Relaxed structures from a DFT study of these cases:
- HfCl4 adsorbed on a full inhibitor layer of butylphosphonic acid (bound by BuPO3H2 + OH* → PC4H10O3* + H2O; 3.4 per nm²) on amorphous TiO2 with 4.1 OH per nm²
- the reaction [C4H10O3P]H* + HfCl4 → [C4H10O3P]HfCl3* + HCl at a full inhibitor layer of butylphosphonic acid (bound by BuPO3H2 + OH* → PC4H10O3* + H2O; 3.4 per nm²) on amorphous TiO2 with 4.1 OH per nm²
- the reaction O-H* + HfCl4 → O-HfCl3* + HCl at a full inhibitor layer of butylphosphonic acid (bound by BuPO3H2 + OH* → PC4H10O3* + H2O; 3.4 per nm²) on amorphous TiO2 with 4.1 OH per nm²
- HfCl4 adsorbed on a full inhibitor layer of butylphosphonic acid (bound by BuPO3H2 + OH* → PC4H10O3* + H2O; 3.4 per nm²), less one molecule per cell, on amorphous TiO2 with 4.1 OH per nm²
- the reaction [C4H10O3P]H* + HfCl4 → [C4H10O3P]HfCl3* + HCl at a full inhibitor layer of butylphosphonic acid (bound by BuPO3H2 + OH* → PC4H10O3* + H2O; 3.4 per nm²), less one molecule per cell, on amorphous TiO2 with 4.1 OH per nm²
- the reaction O-H* + HfCl4 → O-HfCl3* + HCl at a full inhibitor layer of butylphosphonic acid (bound by BuPO3H2 + OH* → PC4H10O3* + H2O; 3.4 per nm²), less one molecule per cell, on amorphous TiO2 with 4.1 OH per nm²

They can include metastable forms and reference structures, such as a clean host or a free molecule. Learned potentials proposed many of the starting structures, and made any amorphous part.

A slab (C16Cl3H41HfO83P4Ti36), relaxed in r2SCAN+rVV10 with the first 47 atoms held:
184
Lattice="13 0 0 -6.5 11.2583 0 0 0 30" pbc="T T F"
O 7.145 3.862 6
O -3.152 5.491 6.403
O 4.19 3.112 6.476
O 3.922 0.177 6.751
Ti 8.773 4.061 6.781
O -2.293 8.465 6.923
O 9.6 2.466 7.042
Ti 5.65 3.967 7.07
Ti -2.344 6.75 7.475
Ti 3.905 1.723 7.724
O 5.365 5.664 7.66
Ti -2.189 10.043 7.885
O -0.652 6.258 7.987
Ti 9.406 1.253 8.396
O 8.118 4.448 8.43
O 4.618 8.38 8.356
O 4.009 11.092 8.418
O 5.609 2.754 8.466
O 7.615 0.843 8.588
O 2.293 1.978 8.579
O -0.467 9.516 8.633
O -3.709 9.711 8.83
Ti 5.281 6.845 9.042
O 4.681 0.531 9.054
O -3.212 6.684 9.059
O 7.301 7.459 9.077
O 1.489 4.777 9.332
O 6.505 10.214 9.357
Ti 4.756 9.804 9.48
Ti 6.247 1.338 9.596
Ti 8.244 5.801 9.605
Ti 0.101 5.889 9.558
Ti -5.105 9.102 9.731
O 9.809 2.031 9.945
O 3.756 6.204 9.909
Ti 1.299 1.832 10.098
Ti 0.307 9.35 10.187
O 2.165 9.78 10.227
O -0.526 1.768 10.281
O 6.402 5.481 10.282
O 0.693 7.411 10.531
Ti 2.87 4.807 10.566
O -1.097 5.112 10.661
O 4.293 3.589 10.766
O 5.373 8.192 10.752
O -0.17 11.157 10.923
O 1.778 0.325 10.963
O 6.779 2.568 11.095
O 8.879 5.012 11.145
Ti 10.989 1.417 11.197
O 1.816 3.088 11.331
O -1.365 8.971 11.33
O 4.382 10.728 11.256
Ti 5.807 4.259 11.439
O -4.467 8.802 11.447
Ti -2.464 4.945 11.807
Ti 2.686 10.105 11.94
O 10.673 3.055 12.145
O 1.984 5.528 12.103
O 8.8 0.695 12.175
O 4.703 5.617 12.315
Ti 1.527 7.309 12.28
Ti -2.9 8.59 12.271
O -2.529 6.779 12.443
Ti 5.11 7.547 12.396
O 3.141 8.163 12.351
O 0.947 9.322 12.407
Ti 7.456 1.776 12.665
Ti -0.723 10.341 12.715
Ti 2.179 0.095 12.753
O -2.683 10.527 12.814
O 6.848 7.062 12.954
O 11.918 1.195 13.104
Ti 1.911 3.408 13.2
O 6.265 3.924 13.366
O 5.524 9.088 13.427
O 6.278 0.696 13.498
O 2.266 1.67 13.576
O -2.129 4.817 13.734
O -5.524 10.431 13.732
Ti -1.436 3.03 13.833
O 0.404 6.839 13.765
O 0.289 3.68 13.875
H 0.252 5.888 13.904
O -3.766 8.224 14.011
Ti 7.331 8.445 13.992
O 8.292 2.583 14.131
Ti 4.765 5.023 14.137
Ti 5.358 10.871 14.051
O 3.239 4.105 14.244
O -0.911 9.216 14.189
O 3.55 10.606 14.165
Ti -2.978 6.458 14.332
O 4.456 6.822 14.463
O 8.541 5.536 14.935
H 7.18 0.28 15.03
Ti 7.414 4.175 15.056
O 1.594 8.712 15.178
O 10.688 2.554 15.302
Ti -0.196 8.034 15.368
O -1.777 7.001 15.472
O 7.926 0.28 15.662
O 5.869 4.954 15.672
O 6.793 7.987 15.659
O 12.291 0.067 15.8
Ti 9.039 1.882 15.779
Ti 2.704 9.895 15.812
Ti 5.125 7.412 16.082
O 4.222 8.925 16.22
H 2.264 1.205 16.336
O 8.077 3.173 16.529
O 0.533 6.405 16.586
H 2.158 6.282 16.726
O 0.203 3.961 16.789
O 3.158 6.164 16.808
O 10.077 0.512 16.855
H 2.825 3.608 16.947
H -2.361 5.054 16.904
H 4.568 1.857 17.129
H -0.261 3.096 17.133
O -0.399 8.99 17.051
P 11.636 0.551 17.154
H -3.466 11.14 17.219
C 2.643 0.898 17.315
P -0.088 5.314 17.478
H 8.61 6.338 17.509
O -0.877 1.881 17.612
O 1.997 9.618 17.666
H 6.241 0.396 17.847
C 3.709 1.863 17.814
H 5.199 4.101 17.839
C -1.847 5.361 17.818
H -2.195 7.492 17.771
C 3.189 3.29 17.927
O 5.173 6.773 17.928
H 1.793 0.876 18.001
P 0.559 9.5 18.125
P 3.887 5.978 18.21
H 4.943 9.673 18.189
C 4.28 4.249 18.414
C -2.452 6.639 18.398
H -4.345 8.672 18.414
H 6.549 10.37 18.352
C 5.478 10.592 18.42
H -1.968 4.528 18.526
C 9.029 6.542 18.502
H 2.331 3.316 18.603
C -0.012 11.073 18.74
H 4.088 1.539 18.789
O 0.625 5.38 18.848
H 8.468 0.603 18.991
H 6.831 2.498 19.013
H 8.757 5.688 19.132
H 7.329 7.744 19.122
C 8.415 7.82 19.058
O 3.056 6.536 19.34
O 0.485 8.457 19.336
H -0.944 10.913 19.291
H -2.028 6.826 19.387
H 4.516 4.087 19.471
C 7.541 0.555 19.569
H 10.554 0.111 19.846
C 5.111 11.08 19.823
C 7.105 1.97 19.933
H 9.096 2.824 20.024
H 12.183 0.721 20.066
H -4.199 8.037 20.057
H 0.945 8.786 20.151
Hf 1.372 6.161 20.532
H 1.275 11.253 20.483
H 6.203 1.932 20.554
H 4.784 9.102 20.597
C 8.207 2.735 20.654
H 6.41 9.711 20.849
H 7.884 3.743 20.918
C 5.353 9.998 20.869
H 8.504 2.229 21.574
Cl 2.37 4.333 21.567
Cl -0.742 6.086 21.6
Cl 2.057 8.134 21.781
C 4.96 10.452 22.266
H 3.901 10.719 22.305
H 12.036 0.071 22.572
H 5.127 9.665 23.003

A slab (C16Cl4H42HfO83P4Ti36), relaxed in r2SCAN+rVV10 with the first 47 atoms held:
186
Lattice="13 0 0 -6.5 11.2583 0 0 0 30" pbc="T T F"
O 7.145 3.862 6
O -3.152 5.491 6.403
O 4.19 3.112 6.476
O 3.922 0.177 6.751
Ti 8.773 4.061 6.781
O -2.293 8.465 6.923
O 9.6 2.466 7.042
Ti 5.65 3.967 7.069
Ti -2.344 6.75 7.475
Ti 3.905 1.723 7.724
O 5.365 5.664 7.66
Ti -2.189 10.043 7.885
O -0.652 6.258 7.987
Ti 9.406 1.253 8.396
O 8.118 4.448 8.43
O 4.618 8.38 8.356
O 4.009 11.092 8.418
O 5.609 2.754 8.466
O 7.615 0.843 8.588
O 2.293 1.978 8.579
O -0.467 9.516 8.633
O -3.709 9.711 8.83
Ti 5.281 6.845 9.042
O 4.681 0.531 9.054
O -3.212 6.684 9.059
O 7.301 7.459 9.077
O 1.489 4.777 9.332
O 6.505 10.214 9.357
Ti 4.756 9.804 9.48
Ti 6.247 1.338 9.596
Ti 8.244 5.801 9.605
Ti 0.101 5.889 9.558
Ti -5.105 9.102 9.731
O 9.809 2.031 9.945
O 3.756 6.204 9.909
Ti 1.299 1.832 10.098
Ti 0.307 9.35 10.187
O 2.165 9.78 10.227
O -0.526 1.768 10.281
O 6.402 5.481 10.282
O 0.693 7.411 10.531
Ti 2.87 4.807 10.566
O -1.097 5.112 10.661
O 4.293 3.589 10.766
O 5.373 8.192 10.752
O -0.17 11.157 10.923
O 1.778 0.325 10.963
O 6.781 2.569 11.078
O 8.877 5.019 11.148
Ti 10.988 1.413 11.199
O 1.817 3.084 11.336
O -1.369 8.985 11.321
O 4.389 10.714 11.267
Ti 5.809 4.258 11.44
O -4.46 8.812 11.442
Ti -2.463 4.956 11.809
Ti 2.677 10.109 11.937
O 10.692 3.062 12.126
O 1.999 5.535 12.102
O 8.807 0.693 12.168
Ti 1.527 7.305 12.275
Ti -2.899 8.596 12.278
O 4.723 5.627 12.372
O -2.52 6.791 12.438
Ti 5.094 7.551 12.384
O 3.146 8.158 12.369
O 0.952 9.32 12.408
Ti 2.148 0.051 12.747
Ti 7.454 1.781 12.657
Ti -0.727 10.336 12.715
O -2.69 10.536 12.816
O 6.821 7.054 12.988
O 11.915 1.186 13.103
Ti 1.913 3.36 13.204
O 6.307 3.89 13.324
O 6.294 0.691 13.497
O 5.461 9.03 13.514
O 2.187 1.616 13.586
O -2.125 4.823 13.73
O 0.393 6.844 13.744
O -5.572 10.378 13.704
Ti -1.41 3.036 13.809
O 0.305 3.707 13.895
H 0.338 5.892 13.942
O -3.79 8.228 14.006
Ti 7.304 8.413 14.047
O 8.349 2.567 14.1
O -0.938 9.17 14.148
Ti 5.346 10.857 14.059
O 3.303 3.993 14.19
Ti 4.788 4.966 14.178
O 3.549 10.62 14.237
Ti -2.97 6.472 14.331
O 4.351 6.707 14.67
O 8.534 5.585 14.897
H 7.198 0.33 15.034
Ti 7.487 4.156 14.996
O 1.56 8.772 15.23
O 10.749 2.571 15.289
Ti -0.214 8.01 15.361
O -1.827 7.026 15.523
O 7.938 0.337 15.672
O 5.94 4.81 15.651
O 6.766 7.978 15.727
O 12.316 0.016 15.81
Ti 9.1 1.892 15.768
Ti 2.661 9.938 15.888
Ti 5.085 7.436 16.155
O 0.502 6.346 16.423
O 4.128 8.908 16.378
O 8.182 3.215 16.498
O 10.13 0.574 16.873
O 0.62 3.854 16.878
H -2.147 4.863 16.871
O -0.432 8.991 17.018
P 11.694 0.594 17.139
H 0.037 2.995 17.13
O 3.518 4.609 17.185
H 9.046 6.452 17.268
P 0.118 5.222 17.351
O -0.768 1.934 17.505
H 2.898 3.903 17.456
O 1.864 9.851 17.741
C -1.607 5.1 17.793
O 4.961 6.497 17.804
H 6.313 3.93 17.867
H -1.757 7.251 18.047
P 0.477 9.426 18.168
H 5.096 9.744 18.237
C -3.701 6.422 18.332
H -1.682 4.217 18.437
P 4.391 5.182 18.368
H 6.06 0.307 18.493
C -2.185 6.345 18.478
C 5.483 10.729 18.497
H -3.862 8.562 18.61
H 6.568 10.654 18.621
O 0.906 5.546 18.73
H 8.85 5.506 18.724
C 5.704 4.049 18.765
H 0.874 6.531 18.858
H 7.628 7.695 18.886
H 5.211 3.089 18.96
C -4.29 7.643 19.023
O 0.573 8.137 19.099
C -0.377 10.667 19.117
H 8.307 3.466 19.183
H -1.398 10.29 19.239
Cl 2.309 2.616 19.3
H -1.906 6.328 19.537
H 10.265 0.219 19.568
O 3.544 5.434 19.6
H 6.927 5.49 19.818
C 4.817 11.249 19.777
C 6.566 4.466 19.96
H 1.044 8.157 19.966
H 11.792 0.928 20.083
C 7.757 3.524 20.129
H -4.088 7.632 20.097
H 7.699 0.244 20.335
H 7.38 2.514 20.318
C 0.247 10.982 20.479
H 4.406 9.298 20.584
Hf 1.958 4.608 20.67
H 5.502 1.459 20.796
H 5.961 4.472 20.872
C 4.884 10.23 20.908
H 0.477 10.056 21.02
H 9.119 4.933 21.06
H 5.932 9.984 21.113
Cl -0.262 3.94 21.206
C 5.811 0.562 21.346
C 8.69 3.946 21.254
H 9.519 3.247 21.37
Cl 1.653 6.898 21.536
H -1.608 11.253 21.525
H 3.165 10.983 21.994
H 8.158 4.001 22.207
C 4.216 10.743 22.176
H 11.203 0.395 22.535
H 7.363 1.531 22.511
Cl 3.19 3.838 22.493
C 6.449 0.955 22.67
H 4.252 10.002 22.975
H 6.714 0.07 23.253
H 5.77 1.562 23.268

A slab (C16Cl4H42HfO83P4Ti36), relaxed in r2SCAN+rVV10 with the first 47 atoms held:
186
Lattice="13 0 0 -6.5 11.2583 0 0 0 30" pbc="T T F"
O 7.145 3.862 6
O -3.152 5.491 6.403
O 4.19 3.112 6.476
O 3.922 0.177 6.751
Ti 8.773 4.061 6.781
O -2.293 8.465 6.923
O 9.6 2.466 7.042
Ti 5.65 3.967 7.07
Ti -2.344 6.75 7.475
Ti 3.905 1.723 7.724
O 5.365 5.664 7.66
Ti -2.189 10.043 7.885
O -0.652 6.258 7.987
Ti 9.406 1.253 8.396
O 8.118 4.448 8.43
O 4.618 8.38 8.356
O 4.009 11.092 8.418
O 5.609 2.754 8.466
O 7.615 0.843 8.588
O 2.293 1.978 8.579
O -0.467 9.516 8.633
O -3.709 9.711 8.83
Ti 5.281 6.845 9.042
O 4.681 0.531 9.054
O -3.212 6.684 9.059
O 7.301 7.459 9.077
O 1.489 4.777 9.332
O 6.505 10.214 9.357
Ti 4.756 9.804 9.48
Ti 6.247 1.338 9.596
Ti 8.244 5.801 9.605
Ti 0.101 5.889 9.558
Ti -5.105 9.102 9.731
O 9.809 2.031 9.945
O 3.756 6.204 9.909
Ti 1.299 1.832 10.098
Ti 0.307 9.35 10.187
O 2.165 9.78 10.227
O -0.526 1.768 10.281
O 6.402 5.481 10.282
O 0.693 7.411 10.531
Ti 2.87 4.807 10.566
O -1.097 5.112 10.661
O 4.293 3.589 10.766
O 5.373 8.192 10.752
O -0.17 11.157 10.923
O 1.778 0.325 10.963
O 6.782 2.569 11.078
O 8.878 5.02 11.148
Ti 10.988 1.416 11.199
O 1.818 3.085 11.334
O -1.368 8.982 11.323
O 4.39 10.714 11.271
Ti 5.81 4.254 11.439
O -4.456 8.808 11.439
Ti -2.463 4.958 11.811
Ti 2.675 10.113 11.94
O 10.685 3.065 12.128
O 1.995 5.534 12.102
O 8.803 0.697 12.166
Ti 1.523 7.305 12.278
Ti -2.897 8.596 12.28
O 4.722 5.615 12.372
O -2.52 6.791 12.443
Ti 5.091 7.54 12.38
O 3.143 8.153 12.366
O 0.95 9.323 12.408
Ti 2.148 0.05 12.744
Ti 7.453 1.788 12.664
Ti -0.726 10.341 12.713
O -2.689 10.54 12.813
O 6.821 7.044 12.981
O 11.911 1.192 13.093
Ti 1.91 3.359 13.201
O 6.315 3.881 13.328
O 6.293 0.694 13.499
O 5.462 9.018 13.505
O 2.175 1.615 13.585
O -2.131 4.823 13.735
O 0.374 6.85 13.739
O -5.577 10.37 13.684
Ti -1.417 3.037 13.81
O 0.297 3.708 13.882
H 0.306 5.897 13.928
O -3.795 8.228 14.005
Ti 7.3 8.404 14.04
Ti 5.343 10.849 14.025
O 8.35 2.558 14.116
O 3.303 3.984 14.187
Ti 4.791 4.953 14.177
O -0.944 9.182 14.151
O 3.541 10.609 14.204
Ti -2.979 6.473 14.335
O 4.357 6.695 14.662
O 8.535 5.575 14.916
H 7.205 0.319 15.048
Ti 7.488 4.144 15.014
O 1.558 8.755 15.211
O 10.748 2.567 15.295
Ti -0.222 8.023 15.365
O -1.843 7.042 15.523
O 7.949 0.319 15.679
O 5.938 4.804 15.659
O 6.775 7.958 15.722
O 12.315 0.015 15.763
Ti 9.105 1.881 15.782
Ti 2.677 9.914 15.856
Ti 5.096 7.412 16.152
O 4.148 8.893 16.337
O 0.472 6.36 16.423
O 8.182 3.199 16.515
O 0.559 3.867 16.824
O 10.148 0.551 16.875
H -2.208 4.863 16.852
O -0.413 9.006 17.035
P 11.715 0.566 17.116
H 0.011 2.995 17.096
O 3.472 4.652 17.143
P 0.062 5.225 17.327
H 2.852 3.934 17.387
H 8.882 6.227 17.424
O -0.743 1.9 17.495
O 1.926 9.785 17.713
C -1.661 5.097 17.77
O 4.935 6.499 17.819
H 6.271 3.933 17.915
H -1.913 7.241 17.995
P 0.534 9.41 18.167
H 4.981 9.755 18.232
H 6.631 10.376 18.297
H -1.721 4.205 18.406
P 4.327 5.189 18.357
C 5.575 10.649 18.411
H 6.306 0.351 18.542
C -2.25 6.322 18.479
C 9.225 6.295 18.462
H -4.065 8.434 18.6
O 0.838 5.526 18.717
C 5.606 4.025 18.777
H 0.835 6.513 18.847
H -2.291 10.32 18.799
H 5.092 3.064 18.902
H 8.877 5.383 18.959
H 7.522 7.496 19.083
C 8.614 7.526 19.116
O 0.602 8.115 19.095
Cl 2.221 2.618 19.158
C -0.201 10.699 19.151
H 8.099 3.236 19.425
H -1.885 6.345 19.511
O 3.455 5.435 19.574
C -1.608 10.361 19.653
C 5.315 11.219 19.809
H 10.8 0.374 19.855
H 6.836 5.373 19.935
H 4.396 8.506 19.921
H 12.497 0.794 19.99
C 6.386 4.381 20.043
H 1.049 8.129 19.974
H 0.488 10.879 19.986
H -1.611 9.36 20.1
H 4.387 1.114 20.237
H -4.085 7.615 20.164
C 7.479 3.352 20.322
H -4.222 11.003 20.305
H 7.006 2.378 20.496
Hf 1.867 4.55 20.614
C 4.38 0.111 20.675
H 6.46 9.689 20.8
H 5.704 4.438 20.897
C 4.389 9.078 20.853
C 5.47 10.152 20.891
H 3.397 9.528 20.956
Cl -0.339 3.822 21.129
C -3.527 11.035 21.148
H 8.842 4.691 21.347
H 5.065 0.14 21.53
C 8.347 3.731 21.513
Cl 1.515 6.787 21.564
H -3.553 10.061 21.644
H 9.126 2.989 21.694
H 4.504 8.362 21.668
H 2.603 0.526 21.848
H 5.455 10.646 21.867
Cl 3.115 3.7 22.395
H 7.748 3.821 22.421

A slab (C16H42O83P4Ti36), relaxed in r2SCAN+rVV10 with the first 47 atoms held:
181
Lattice="13 0 0 -6.5 11.2583 0 0 0 30" pbc="T T F"
O 7.145 3.862 6
O -3.152 5.491 6.403
O 4.19 3.112 6.476
O 3.922 0.177 6.751
Ti 8.773 4.061 6.781
O -2.293 8.465 6.923
O 9.6 2.466 7.042
Ti 5.65 3.967 7.07
Ti -2.344 6.75 7.475
Ti 3.905 1.723 7.724
O 5.365 5.664 7.66
Ti -2.189 10.043 7.885
O -0.652 6.258 7.987
Ti 9.406 1.253 8.396
O 8.118 4.448 8.43
O 4.618 8.38 8.356
O 4.009 11.092 8.418
O 5.609 2.754 8.466
O 7.615 0.843 8.588
O 2.293 1.978 8.579
O -0.467 9.516 8.633
O -3.709 9.711 8.83
Ti 5.281 6.845 9.042
O 4.681 0.531 9.054
O -3.212 6.684 9.059
O 7.301 7.459 9.077
O 1.489 4.777 9.332
O 6.505 10.214 9.357
Ti 4.756 9.804 9.48
Ti 6.247 1.338 9.596
Ti 8.244 5.801 9.605
Ti 0.101 5.889 9.558
Ti -5.105 9.102 9.731
O 9.809 2.031 9.945
O 3.756 6.204 9.909
Ti 1.299 1.832 10.098
Ti 0.307 9.35 10.187
O 2.165 9.78 10.227
O -0.526 1.768 10.281
O 6.402 5.481 10.282
O 0.693 7.411 10.531
Ti 2.87 4.807 10.566
O -1.097 5.112 10.661
O 4.293 3.589 10.766
O 5.373 8.192 10.752
O -0.17 11.157 10.923
O 1.778 0.325 10.963
O 6.781 2.57 11.08
O 8.878 5.012 11.144
Ti 10.988 1.415 11.197
O 1.814 3.086 11.334
O -1.351 8.973 11.34
O 4.392 10.718 11.267
Ti 5.81 4.256 11.439
O -4.478 8.808 11.444
Ti -2.463 4.948 11.806
Ti 2.681 10.112 11.94
O 10.681 3.061 12.136
O 1.99 5.529 12.107
O 8.801 0.699 12.15
Ti 1.522 7.305 12.286
Ti -2.901 8.592 12.251
O 4.718 5.606 12.359
O -2.53 6.784 12.428
Ti 5.095 7.53 12.38
O 3.142 8.148 12.361
O 0.958 9.316 12.417
Ti 2.176 0.076 12.742
Ti 7.452 1.778 12.655
Ti -0.714 10.322 12.749
O -2.68 10.519 12.815
O 6.836 7.053 12.948
O 11.918 1.197 13.091
Ti 1.915 3.384 13.203
O 6.303 3.888 13.339
O 6.292 0.696 13.501
O 5.482 9.038 13.476
O 2.232 1.643 13.578
O -2.114 4.829 13.734
O -5.562 10.41 13.676
Ti -1.415 3.035 13.817
O 0.386 6.841 13.767
O 0.304 3.692 13.903
H 0.29 5.886 13.932
O -3.772 8.241 13.978
Ti 7.334 8.441 13.969
Ti 5.337 10.856 14.019
O 8.341 2.555 14.115
O 3.534 10.624 14.15
O 3.275 4.034 14.223
Ti 4.791 4.963 14.179
O -0.879 9.229 14.226
Ti -2.988 6.472 14.314
O 4.418 6.737 14.586
O 8.525 5.557 14.893
H 7.198 0.304 15.04
Ti 7.464 4.137 15.027
O 1.596 8.7 15.215
O 10.752 2.564 15.305
Ti -0.199 7.993 15.412
O -1.866 7.082 15.492
O 7.947 0.298 15.668
O 5.91 4.791 15.676
O 6.864 8.015 15.669
O 12.316 0.048 15.761
Ti 9.097 1.876 15.765
Ti 2.676 9.911 15.821
Ti 5.167 7.503 16.053
O 4.229 8.984 16.214
O 8.177 3.181 16.518
O 0.352 6.307 16.504
H -2.409 4.906 16.623
O 10.134 0.544 16.866
O 0.46 3.86 16.939
P 11.691 0.531 17.121
O 3.168 5.23 17.112
O -0.303 8.892 17.117
H -0.055 2.965 17.18
H 2.371 4.686 17.221
H 8.613 6.299 17.266
P -0.163 5.2 17.397
O -0.757 1.837 17.586
C -1.937 5.05 17.595
O 4.994 6.701 17.746
O 2.042 9.723 17.687
H -2.146 7.179 17.931
H -2.083 4.116 18.151
P 0.703 9.251 18.228
H 4.854 9.723 18.25
H 6.55 10.191 18.182
C 8.944 6.292 18.308
P 3.866 5.856 18.393
C -2.531 6.246 18.353
C 5.537 10.56 18.384
H 5.227 3.968 18.458
H -4.212 8.436 18.549
H 6.509 0.189 18.552
H -2.088 10.069 18.638
H 8.533 5.378 18.753
O 0.366 5.398 18.871
C 8.395 7.526 19.012
H 7.306 7.57 18.952
H 0.443 6.342 19.118
C 4.688 4.514 19.241
H 1.89 7.551 19.158
O 0.943 8.034 19.18
C -0.065 10.551 19.178
O 2.973 6.649 19.286
H -2.196 6.207 19.395
H 3.921 3.845 19.645
C -1.522 10.281 19.55
H -4.194 11.082 19.641
H 4.464 1.103 19.663
C 5.445 11.126 19.803
H -0.41 0.745 19.882
H 6.291 5.775 19.933
H 10.921 0.215 19.987
H 7.067 3.402 19.967
H 4.91 8.316 20.006
H -4.324 7.545 20.07
H 0.555 10.724 20.064
H -1.59 9.382 20.173
C 4.343 0.203 20.276
C 5.656 4.977 20.329
C -3.633 11.23 20.568
H 6.852 9.753 20.667
C 6.546 3.842 20.825
C 4.896 8.897 20.928
C 5.831 10.097 20.863
H 2.42 0.816 21.094
H 3.861 9.209 21.094
H 4.885 0.391 21.209
H 5.924 3.046 21.249
H 5.095 5.41 21.163
H -3.774 10.339 21.185
H 8.202 5.098 21.431
H 5.174 8.223 21.741
H 5.858 10.598 21.836
C 7.562 4.319 21.853
H 8.207 3.505 22.19
H 7.066 4.739 22.731
